Relaxed structures: P4/mbm YB4(001) on R-3m AgScO2(01-12)

2 cells of YB4(001) on 5 of AgScO2(01-12), with [100] along [20-2-1]; the film is strained by +1.8% and +0.8% in the plane and −0.2% along its normal. The learned potential PET-MAD placed the film on the substrate, for up to three pairs of terminations. DFT then relaxed up to 6 Å on each side of the interface, with the rest of the substrate held and the rest of the film rigid, and the same atoms of each slab alone.

The interface (35 Ag, 96 B, 70 O, 35 Sc and 24 Y atoms), relaxed in r2SCAN+rVV10:
260
Lattice="3.1994 6.4604 0 -12.7975 6.4604 0 0 0 43.2" pbc="T T F"
O -6.4 3.623 6.592
O -3.201 3.623 6.592
O -0.001 3.623 6.592
O -9.599 10.083 6.592
O -6.4 10.083 6.592
Ag -3.2 1.649 7.172
Ag -0.001 1.649 7.172
Sc -7.997 4.682 7.182
Sc -4.798 4.682 7.182
Sc -1.598 4.682 7.182
Sc 1.601 4.682 7.182
Ag -9.599 8.11 7.172
Ag -6.4 8.11 7.172
Ag -3.2 8.11 7.172
Sc -7.997 11.142 7.182
O -9.598 6.079 7.617
O -6.399 6.079 7.617
O -3.199 6.079 7.617
O 0 6.079 7.617
O -9.598 12.54 7.617
O -7.998 4.469 9.196
O -4.799 4.469 9.196
O -1.599 4.469 9.196
O 1.6 4.469 9.196
O -7.998 10.929 9.196
Sc -9.598 5.757 9.701
Sc -6.399 5.757 9.701
Sc -3.2 5.757 9.701
Sc 0 5.757 9.701
Sc -9.598 12.217 9.701
Ag -4.798 2.486 9.778
Ag -1.599 2.486 9.778
Ag -11.197 8.946 9.778
Ag -7.998 8.946 9.778
Ag -4.798 8.946 9.778
O -11.197 6.96 10.313
O -7.997 6.96 10.313
O -4.798 6.96 10.313
O -1.599 6.96 10.313
O 1.601 6.96 10.313
O -9.598 5.272 11.772
O -6.399 5.272 11.772
O -3.199 5.272 11.772
O 0 5.272 11.772
O -9.598 11.732 11.772
Ag -6.399 3.292 12.363
Ag -3.199 3.292 12.363
Ag 0 3.292 12.363
Sc -11.198 6.522 12.363
Sc -7.999 6.522 12.363
Sc -4.799 6.522 12.363
Sc -1.6 6.522 12.363
Sc 1.6 6.522 12.363
Ag -9.598 9.752 12.363
Ag -6.399 9.752 12.363
O 0 1.311 12.954
O -9.598 7.772 12.954
O -6.399 7.772 12.954
O -3.199 7.772 12.954
O 0 7.772 12.954
O -11.198 6.064 14.427
O -7.999 6.064 14.427
O -4.799 6.064 14.427
O -1.6 6.064 14.427
O 1.6 6.064 14.427
Sc 0 0.854 15.018
Ag -7.999 4.084 15.018
Ag -4.799 4.084 15.018
Ag -1.6 4.084 15.018
Ag 1.6 4.084 15.018
Sc -9.598 7.314 15.018
Sc -6.399 7.314 15.018
Sc -3.199 7.314 15.018
Sc 0 7.314 15.018
Ag -7.999 10.544 15.018
O -1.6 2.103 15.609
O -11.198 8.564 15.609
O -7.999 8.564 15.609
O -4.799 8.564 15.609
O -1.6 8.564 15.609
O 0 0.396 17.082
O -9.598 6.856 17.082
O -6.399 6.856 17.082
O -3.199 6.856 17.082
O 0 6.856 17.082
Sc -1.6 1.646 17.673
Ag -9.598 4.876 17.673
Ag -6.399 4.876 17.673
Ag -3.199 4.876 17.673
Ag 0 4.876 17.673
Sc -11.198 8.106 17.673
Sc -7.999 8.106 17.673
Sc -4.799 8.106 17.673
Sc -1.6 8.106 17.673
Ag -9.598 11.336 17.673
O -3.199 2.896 18.264
O 0 2.896 18.264
O -9.598 9.356 18.264
O -6.399 9.356 18.264
O -3.199 9.356 18.264
O -4.809 7.649 19.736
O -8.014 7.664 19.74
O -1.562 7.682 19.735
O -1.608 1.232 19.761
O -11.171 7.659 19.805
Ag -7.908 5.655 20.213
Ag -1.553 5.703 20.221
Ag 1.547 5.702 20.238
Sc 0.037 2.368 20.321
Sc -3.22 2.542 20.29
Sc -6.409 8.908 20.272
Sc -3.192 8.895 20.26
Sc -9.62 8.957 20.307
O -4.822 3.758 20.703
O -1.528 3.737 20.773
O -8.001 10.137 20.849
O -4.793 10.132 20.831
O 1.538 3.773 20.934
Ag -4.982 6.072 21.348
Ag -10.437 5.931 21.46
O -3.097 8.649 22.387
O -3.208 2.454 22.481
O -6.418 8.617 22.529
O -9.712 8.742 22.457
O -0.038 2.276 22.587
Sc -4.844 3.507 22.717
Sc -1.619 3.484 22.78
Ag -2.526 6.318 22.847
Sc -4.77 9.645 22.829
Sc -8.029 9.687 22.809
Sc 1.587 3.424 22.938
Ag -7.331 6.11 22.958
Ag -12.007 6.718 23.573
Ag -9.714 5.291 24.108
Ag -4.874 6.279 24.138
O 1.854 4.981 24.228
O -5.136 3.539 24.763
O -1.285 3.762 24.785
O -8.35 9.143 24.831
O -4.486 9.27 24.816
Y 0.174 5.284 25.715
Y -2.697 8.088 25.688
Y -0.665 1.848 25.843
Y -3.292 4.126 25.825
Y -6.968 4.736 25.763
Y -9.72 7.609 25.794
Y -6.371 8.669 25.784
Y -9.187 11.058 25.766
B -4.832 6.403 26.393
B -0.044 7.943 26.386
B -11.273 9.536 26.436
B -6.456 11.311 26.382
B -4.248 2.328 27.67
B -2.452 2.512 27.695
B 0.297 3.456 27.698
B 1.843 4.394 27.681
B -5.162 5.155 27.663
B -10.649 5.609 27.66
B -1.92 5.595 27.721
B -8.85 5.806 27.656
B -3.591 6.075 27.659
B 2.292 6.093 27.716
B -12.029 6.664 27.705
B -6.087 6.715 27.65
B -0.854 6.973 27.654
B -7.767 7.181 27.706
B 0.933 7.168 27.673
B -4.518 7.639 27.657
B -11.572 8.347 27.716
B -10.012 9.3 27.708
B -7.257 10.264 27.676
B -5.452 10.455 27.661
B -5.601 3.44 27.802
B -1.37 3.901 27.816
B -8.329 8.877 27.832
B -4.086 9.345 27.798
B -4.843 6.396 28.847
B 1.538 3.153 28.88
B -0.067 7.978 28.866
B -6.456 11.261 28.851
Y -0.635 1.691 29.689
Y -3.4 4.166 29.694
Y -7.03 4.922 29.7
Y 0.098 5.362 29.688
Y -9.798 7.418 29.702
Y -2.665 7.857 29.697
Y -6.302 8.604 29.691
Y -9.078 11.071 29.673
B 1.546 3.163 30.501
B -4.851 6.388 30.486
B -0.06 8.001 30.493
B -6.45 11.235 30.488
B -4.248 2.342 31.688
B -2.442 2.546 31.688
B -5.605 3.439 31.685
B 0.303 3.465 31.689
B -1.369 3.916 31.686
B 1.873 4.4 31.689
B -5.177 5.142 31.686
B -10.646 5.572 31.688
B -1.936 5.63 31.689
B -8.841 5.776 31.688
B -3.608 6.079 31.685
B 2.3 6.103 31.687
B -12.004 6.67 31.685
B -6.096 6.695 31.689
B -0.86 6.994 31.685
B -7.768 7.146 31.686
B 0.942 7.201 31.685
B -4.525 7.63 31.689
B -11.576 8.372 31.686
B -8.335 8.86 31.689
B -10.007 9.31 31.685
B -4.099 9.333 31.687
B -7.259 10.225 31.685
B -5.456 10.431 31.685
B 1.548 3.156 32.886
B -4.851 6.386 32.886
B -0.052 8.001 32.884
B -6.45 11.231 32.884
Y -0.653 1.738 33.687
Y -3.46 4.162 33.683
Y -7.052 4.968 33.687
Y 0.146 5.376 33.682
Y -9.858 7.392 33.683
Y -2.652 7.796 33.683
Y -6.252 8.606 33.682
Y -9.05 11.026 33.683
B 1.546 3.156 34.534
B -4.853 6.386 34.534
B -0.055 7.999 34.533
B -6.454 11.229 34.533
B -5.641 3.431 35.47
B -1.39 3.951 35.469
B -1.922 5.585 35.474
B 2.332 6.107 35.476
B -12.04 6.661 35.47
B -7.789 7.182 35.469
B -8.321 8.815 35.474
B -4.067 9.338 35.476
B -4.322 2.371 35.656
B -2.432 2.613 35.66
B 0.24 3.508 35.652
B 1.902 4.462 35.663
B -5.211 5.077 35.654
B -10.721 5.601 35.656
B -8.831 5.843 35.66
B -3.556 6.02 35.66
B -6.159 6.738 35.652
B -0.879 6.924 35.652
B 1.005 7.162 35.658
B -4.497 7.692 35.663
B -11.61 8.308 35.654
B -9.955 9.25 35.66
B -7.277 10.154 35.652
B -5.394 10.392 35.658
B 1.54 3.153 36.585
B -4.859 6.383 36.585
B -0.059 8 36.584
B -6.458 11.23 36.584

The strained slab of P4/mbm YB4(001) alone (96 B and 24 Y atoms), relaxed in r2SCAN+rVV10:
120
Lattice="3.1994 6.4604 0 -12.7975 6.4604 0 0 0 24" pbc="T T F"
Y -0.62 1.645 6.669
Y -3.413 4.091 6.676
Y -7.019 4.876 6.67
Y 0.149 5.297 6.677
Y -9.812 7.321 6.676
Y -2.641 7.742 6.67
Y -6.25 8.527 6.677
Y -9.04 10.973 6.67
B -4.83 6.308 7.123
B -0.031 7.923 7.123
B -11.229 9.539 7.123
B -6.43 11.154 7.123
B -4.221 2.277 8.43
B -2.42 2.456 8.432
B -5.568 3.37 8.438
B 0.326 3.386 8.43
B -1.347 3.827 8.439
B 1.872 4.325 8.433
B -5.134 5.061 8.433
B -10.62 5.508 8.43
B -1.916 5.559 8.44
B -8.819 5.686 8.432
B -3.588 6 8.43
B 2.306 6.017 8.439
B -11.966 6.6 8.439
B -6.073 6.616 8.43
B -0.842 6.93 8.433
B -7.745 7.058 8.439
B 0.959 7.109 8.43
B -4.527 7.556 8.433
B -11.533 8.291 8.433
B -8.315 8.789 8.44
B -9.987 9.231 8.43
B -4.093 9.247 8.439
B -7.24 10.161 8.433
B -5.44 10.339 8.43
B -4.831 6.309 9.627
B -0.031 7.924 9.626
B -11.229 9.539 9.627
B -6.43 11.154 9.626
Y -0.619 1.633 10.414
Y -3.401 4.096 10.417
Y -7.018 4.862 10.414
Y 0.142 5.289 10.417
Y -9.8 7.327 10.417
Y -2.643 7.754 10.414
Y -6.257 8.519 10.417
Y -9.041 10.984 10.414
B -4.831 6.309 11.249
B -0.031 7.924 11.249
B -11.23 9.539 11.249
B -6.43 11.154 11.249
B -4.225 2.263 12.436
B -2.42 2.467 12.435
B -5.582 3.36 12.433
B 0.325 3.386 12.437
B -1.347 3.837 12.434
B 1.896 4.321 12.437
B -5.154 5.063 12.433
B -10.624 5.493 12.436
B -1.913 5.551 12.436
B -8.818 5.697 12.435
B -3.586 6 12.433
B 2.322 6.024 12.435
B -11.981 6.591 12.433
B -6.074 6.616 12.437
B -0.837 6.915 12.433
B -7.746 7.067 12.434
B 0.965 7.122 12.432
B -4.503 7.551 12.437
B -11.553 8.293 12.433
B -8.312 8.781 12.436
B -9.984 9.231 12.433
B -4.077 9.254 12.435
B -7.236 10.146 12.433
B -5.434 10.352 12.432
B -4.828 6.308 13.634
B -0.029 7.922 13.632
B -11.227 9.538 13.634
B -6.428 11.152 13.632
Y -0.631 1.659 14.435
Y -3.437 4.083 14.431
Y -7.029 4.889 14.435
Y 0.169 5.297 14.43
Y -9.836 7.313 14.431
Y -2.629 7.717 14.431
Y -6.23 8.527 14.43
Y -9.028 10.947 14.431
B -4.831 6.307 15.281
B -0.033 7.92 15.281
B -11.23 9.537 15.281
B -6.431 11.15 15.281
B -5.619 3.352 16.218
B -1.368 3.873 16.217
B -1.9 5.506 16.222
B 2.354 6.028 16.224
B -12.017 6.582 16.218
B -7.766 7.103 16.217
B -8.298 8.736 16.222
B -4.045 9.258 16.224
B -4.3 2.292 16.404
B -2.41 2.534 16.408
B 0.262 3.429 16.399
B 1.924 4.383 16.41
B -5.189 4.998 16.402
B -10.699 5.522 16.404
B -8.808 5.764 16.408
B -3.533 5.941 16.407
B -6.137 6.659 16.399
B -0.856 6.845 16.4
B 1.027 7.083 16.406
B -4.475 7.613 16.41
B -11.587 8.229 16.402
B -9.932 9.171 16.407
B -7.255 10.075 16.4
B -5.372 10.313 16.406
B -4.837 6.304 17.333
B -0.036 7.921 17.332
B -11.235 9.535 17.333
B -6.435 11.151 17.332

The interface (35 Ag, 96 B, 70 O, 35 Sc and 24 Y atoms), relaxed in r2SCAN+rVV10:
260
Lattice="3.1994 6.4604 0 -12.7975 6.4604 0 0 0 43.2" pbc="T T F"
O -6.4 3.623 7.012
O -3.201 3.623 7.012
O -0.001 3.623 7.012
O -9.599 10.083 7.012
O -6.4 10.083 7.012
Ag -3.2 1.649 7.591
Ag -0.001 1.649 7.591
Sc -7.997 4.682 7.602
Sc -4.798 4.682 7.602
Sc -1.598 4.682 7.602
Sc 1.601 4.682 7.602
Ag -9.599 8.11 7.591
Ag -6.4 8.11 7.591
Ag -3.2 8.11 7.591
Sc -7.997 11.142 7.602
O -9.598 6.079 8.037
O -6.399 6.079 8.037
O -3.199 6.079 8.037
O 0 6.079 8.037
O -9.598 12.54 8.037
O -7.998 4.469 9.615
O -4.799 4.469 9.615
O -1.599 4.469 9.615
O 1.6 4.469 9.615
O -7.998 10.929 9.615
Sc -9.598 5.757 10.121
Sc -6.399 5.757 10.121
Sc -3.2 5.757 10.121
Sc 0 5.757 10.121
Sc -9.598 12.217 10.121
Ag -4.798 2.486 10.197
Ag -1.599 2.486 10.197
Ag -11.197 8.946 10.197
Ag -7.998 8.946 10.197
Ag -4.798 8.946 10.197
O -11.197 6.96 10.732
O -7.997 6.96 10.732
O -4.798 6.96 10.732
O -1.599 6.96 10.732
O 1.601 6.96 10.732
O -9.598 5.272 12.191
O -6.399 5.272 12.191
O -3.199 5.272 12.191
O 0 5.272 12.191
O -9.598 11.732 12.191
Ag -6.399 3.292 12.782
Ag -3.199 3.292 12.782
Ag 0 3.292 12.782
Sc -11.198 6.522 12.782
Sc -7.999 6.522 12.782
Sc -4.799 6.522 12.782
Sc -1.6 6.522 12.782
Sc 1.6 6.522 12.782
Ag -9.598 9.752 12.782
Ag -6.399 9.752 12.782
O 0 1.311 13.373
O -9.598 7.772 13.373
O -6.399 7.772 13.373
O -3.199 7.772 13.373
O 0 7.772 13.373
O -11.198 6.064 14.847
O -7.999 6.064 14.847
O -4.799 6.064 14.847
O -1.6 6.064 14.847
O 1.6 6.064 14.847
Sc 0 0.854 15.437
Ag -7.999 4.084 15.437
Ag -4.799 4.084 15.437
Ag -1.6 4.084 15.437
Ag 1.6 4.084 15.437
Sc -9.598 7.314 15.437
Sc -6.399 7.314 15.437
Sc -3.199 7.314 15.437
Sc 0 7.314 15.437
Ag -7.999 10.544 15.437
O -1.6 2.103 16.028
O -11.198 8.564 16.028
O -7.999 8.564 16.028
O -4.799 8.564 16.028
O -1.6 8.564 16.028
O 0 0.396 17.502
O -9.598 6.856 17.502
O -6.399 6.856 17.502
O -3.199 6.856 17.502
O 0 6.856 17.502
Sc -1.6 1.646 18.093
Ag -9.598 4.876 18.093
Ag -6.399 4.876 18.093
Ag -3.199 4.876 18.093
Ag 0 4.876 18.093
Sc -11.198 8.106 18.093
Sc -7.999 8.106 18.093
Sc -4.799 8.106 18.093
Sc -1.6 8.106 18.093
Ag -9.598 11.336 18.093
O -3.199 2.896 18.683
O 0 2.896 18.683
O -9.598 9.356 18.683
O -6.399 9.356 18.683
O -3.199 9.356 18.683
O -1.596 1.187 20.135
O -1.659 7.638 20.137
O -11.182 7.679 20.156
O -7.966 7.665 20.185
O -4.792 7.675 20.168
Sc -3.243 2.361 20.746
Sc 0.013 2.475 20.698
Ag -1.682 5.645 20.692
Ag -11.177 5.686 20.693
Ag -7.941 5.662 20.741
Ag -4.814 5.673 20.723
Ag 1.615 5.668 20.67
Sc -3.212 8.959 20.651
Sc -9.576 8.867 20.806
Sc -6.37 8.948 20.779
O -1.63 3.642 21.203
O -4.851 3.655 21.274
O 1.613 3.731 21.349
O -7.997 10.162 21.275
O -4.725 10.123 21.36
O 0.043 2.146 22.74
O -3.314 2.03 22.771
O -9.584 8.665 22.88
O -6.323 8.728 22.918
Ag -0.103 0.171 23.059
Sc -1.714 3.224 23.201
Sc -4.746 3.658 23.349
Ag -6.371 6.755 23.305
Sc -7.908 9.96 23.327
Sc 1.595 3.344 23.356
O -3.073 4.628 23.431
Ag -3.125 6.61 23.393
O -6.478 11.332 23.422
O -6.377 4.783 23.494
Sc -4.881 10.223 23.519
O -3.09 8.66 23.692
O -9.57 11.197 23.843
O -0.172 4.428 23.935
Ag -10.01 6.883 24.302
Ag 0.235 7.103 24.404
B -2.827 8.592 25.104
B -0.617 4.1 25.208
B -9.268 11.572 25.184
B -7.403 6.931 25.293
B -1.319 2.572 26.215
B -5.063 3.153 26.241
B -11.513 6.307 26.24
B -2.211 4.128 26.265
B -7.788 5.652 26.324
B 2.709 6.119 26.348
B -8.726 7.304 26.305
B -3.453 7.553 26.347
B -1.661 7.795 26.284
B -7.098 8.245 26.308
B -8.078 10.962 26.321
B -3.941 4.516 26.441
B -6.146 6.599 26.351
B 1.408 7.295 26.422
B -3.701 9.391 26.352
B -6.695 9.903 26.45
B 0.258 3.418 26.482
B -0.694 5.068 26.543
B -4.499 6.175 26.502
B -10.418 7.709 26.462
B -5.049 10.46 26.47
B -9.898 10.726 26.494
B -0.271 6.741 26.557
B -10.919 9.377 26.57
B -7.45 6.953 27.447
B -1.064 3.717 27.52
B -2.639 8.613 27.467
B -9.042 11.797 27.509
Y 0.365 1.496 28.276
Y -3.24 2.339 28.251
Y -6.003 4.745 28.297
Y -9.654 5.487 28.277
Y -2.483 5.949 28.287
Y -5.249 8.414 28.319
Y -8.884 9.15 28.339
Y 1.142 5.21 28.374
B -1.085 3.697 29.143
B -7.459 6.959 29.113
B -2.625 8.59 29.114
B -9.023 11.821 29.138
B -1.379 2.474 30.334
B -5.04 3.128 30.316
B 0.189 3.401 30.321
B -2.303 4.052 30.331
B -3.973 4.51 30.329
B -0.738 4.974 30.316
B -7.769 5.709 30.305
B -4.526 6.197 30.323
B 2.755 6.158 30.324
B -11.437 6.358 30.326
B -6.202 6.638 30.308
B -0.29 6.676 30.327
B 1.387 7.242 30.331
B -8.697 7.279 30.316
B -3.445 7.576 30.304
B -10.371 7.737 30.332
B -1.638 7.774 30.315
B -7.13 8.207 30.31
B -10.927 9.421 30.321
B -3.645 9.387 30.317
B -6.688 9.905 30.319
B -5.005 10.473 30.316
B -9.844 10.801 30.32
B -8.037 10.997 30.328
B -1.046 3.732 31.518
B -7.445 6.962 31.518
B -2.646 8.577 31.517
B -9.045 11.807 31.517
Y 0.384 1.521 32.32
Y -3.233 2.273 32.324
Y -6.015 4.751 32.32
Y 1.139 5.183 32.325
Y -9.632 5.503 32.324
Y -2.485 5.939 32.321
Y -5.259 8.413 32.325
Y -8.884 9.17 32.321
B -1.047 3.731 33.125
B -7.446 6.962 33.125
B -2.647 8.575 33.125
B -9.046 11.805 33.125
B -1.355 2.488 34.323
B -5.042 3.107 34.325
B 0.189 3.423 34.324
B -2.284 4.039 34.327
B -3.965 4.479 34.32
B -0.741 4.973 34.327
B -7.753 5.718 34.323
B -4.531 6.212 34.319
B 2.766 6.155 34.325
B -11.441 6.337 34.325
B -6.21 6.654 34.324
B -0.309 6.668 34.323
B -8.682 7.269 34.327
B 1.414 7.254 34.321
B -3.451 7.582 34.325
B -10.364 7.709 34.32
B -1.661 7.765 34.325
B -7.14 8.203 34.327
B -10.93 9.442 34.319
B -3.633 9.386 34.325
B -6.708 9.898 34.323
B -4.985 10.484 34.321
B -9.85 10.812 34.325
B -8.06 10.995 34.325
B -1.048 3.729 35.65
B -7.447 6.96 35.65
B -2.648 8.576 35.65
B -9.047 11.806 35.65
Y 0.373 1.522 36.085
Y -3.236 2.291 36.097
Y -6.025 4.752 36.085
Y 1.142 5.177 36.097
Y -9.635 5.521 36.097
Y -2.478 5.946 36.084
Y -5.256 8.408 36.097
Y -8.877 9.176 36.084

The strained slab of P4/mbm YB4(001) alone (96 B and 24 Y atoms), relaxed in r2SCAN+rVV10:
120
Lattice="3.1994 6.4604 0 -12.7975 6.4604 0 0 0 24" pbc="T T F"
B -1.07 3.776 6.671
B -7.468 7.006 6.671
B -2.669 8.621 6.672
B -9.069 11.851 6.672
B -1.429 2.459 7.593
B -5.039 3.242 7.594
B 0.241 3.414 7.593
B -2.38 4.137 7.594
B -0.71 5.093 7.592
B -7.828 5.689 7.593
B 2.658 6.23 7.593
B -11.438 6.473 7.594
B -6.158 6.644 7.593
B -8.779 7.367 7.594
B -3.499 7.539 7.594
B -1.598 7.782 7.593
B -7.108 8.323 7.592
B -3.74 9.461 7.593
B -9.898 10.769 7.594
B -7.997 11.012 7.593
B -4.004 4.569 7.793
B -4.534 6.212 7.792
B -0.285 6.725 7.792
B 1.346 7.287 7.793
B -10.402 7.799 7.793
B -10.933 9.442 7.792
B -6.684 9.956 7.792
B -5.053 10.517 7.793
B -1.069 3.776 8.694
B -7.468 7.006 8.694
B -2.669 8.62 8.694
B -9.068 11.851 8.695
Y 0.358 1.571 9.59
Y -3.262 2.324 9.591
Y -6.04 4.801 9.59
Y 1.123 5.229 9.591
Y -9.66 5.554 9.591
Y -2.498 5.981 9.59
Y -5.275 8.459 9.591
Y -8.896 9.211 9.59
B -1.069 3.776 10.355
B -7.468 7.006 10.355
B -2.669 8.621 10.355
B -9.067 11.852 10.355
B -1.387 2.527 11.554
B -5.064 3.167 11.553
B 0.177 3.455 11.557
B -2.315 4.097 11.558
B -3.99 4.544 11.57
B -0.752 5.026 11.553
B -7.785 5.757 11.554
B -4.548 6.239 11.571
B 2.728 6.2 11.558
B -11.462 6.398 11.553
B -6.222 6.686 11.557
B -0.314 6.721 11.572
B -8.714 7.327 11.558
B 1.376 7.292 11.572
B -3.473 7.615 11.553
B -10.388 7.774 11.57
B -1.667 7.812 11.558
B -7.15 8.257 11.553
B -3.671 9.431 11.558
B -10.946 9.47 11.571
B -6.713 9.951 11.572
B -5.023 10.522 11.572
B -9.872 10.846 11.553
B -8.065 11.042 11.558
B -1.068 3.778 12.753
B -7.467 7.008 12.753
B -2.668 8.622 12.752
B -9.066 11.853 12.752
Y 0.362 1.566 13.556
Y -3.255 2.318 13.56
Y -6.037 4.797 13.556
Y 1.118 5.228 13.561
Y -9.654 5.549 13.56
Y -2.507 5.985 13.557
Y -5.281 8.459 13.561
Y -8.906 9.216 13.557
B -1.068 3.777 14.361
B -7.467 7.007 14.361
B -2.668 8.621 14.361
B -9.067 11.851 14.361
B -1.376 2.534 15.559
B -5.064 3.153 15.561
B 0.167 3.469 15.56
B -2.305 4.085 15.563
B -3.986 4.525 15.556
B -0.763 5.019 15.562
B -7.775 5.764 15.559
B 2.744 6.201 15.561
B -4.552 6.258 15.555
B -11.462 6.383 15.561
B -6.231 6.699 15.56
B -0.331 6.714 15.559
B -8.704 7.315 15.563
B 1.392 7.3 15.557
B -3.473 7.628 15.561
B -10.385 7.755 15.556
B -1.683 7.811 15.561
B -7.161 8.249 15.562
B -3.655 9.431 15.561
B -10.951 9.488 15.555
B -6.729 9.944 15.559
B -5.006 10.53 15.557
B -9.872 10.858 15.561
B -8.081 11.041 15.561
B -1.07 3.775 16.886
B -7.469 7.005 16.886
B -2.67 8.622 16.886
B -9.069 11.852 16.886
Y 0.352 1.568 17.321
Y -3.257 2.336 17.333
Y -6.047 4.798 17.321
Y 1.121 5.223 17.333
Y -9.656 5.566 17.333
Y -2.5 5.992 17.32
Y -5.278 8.453 17.333
Y -8.899 9.222 17.32
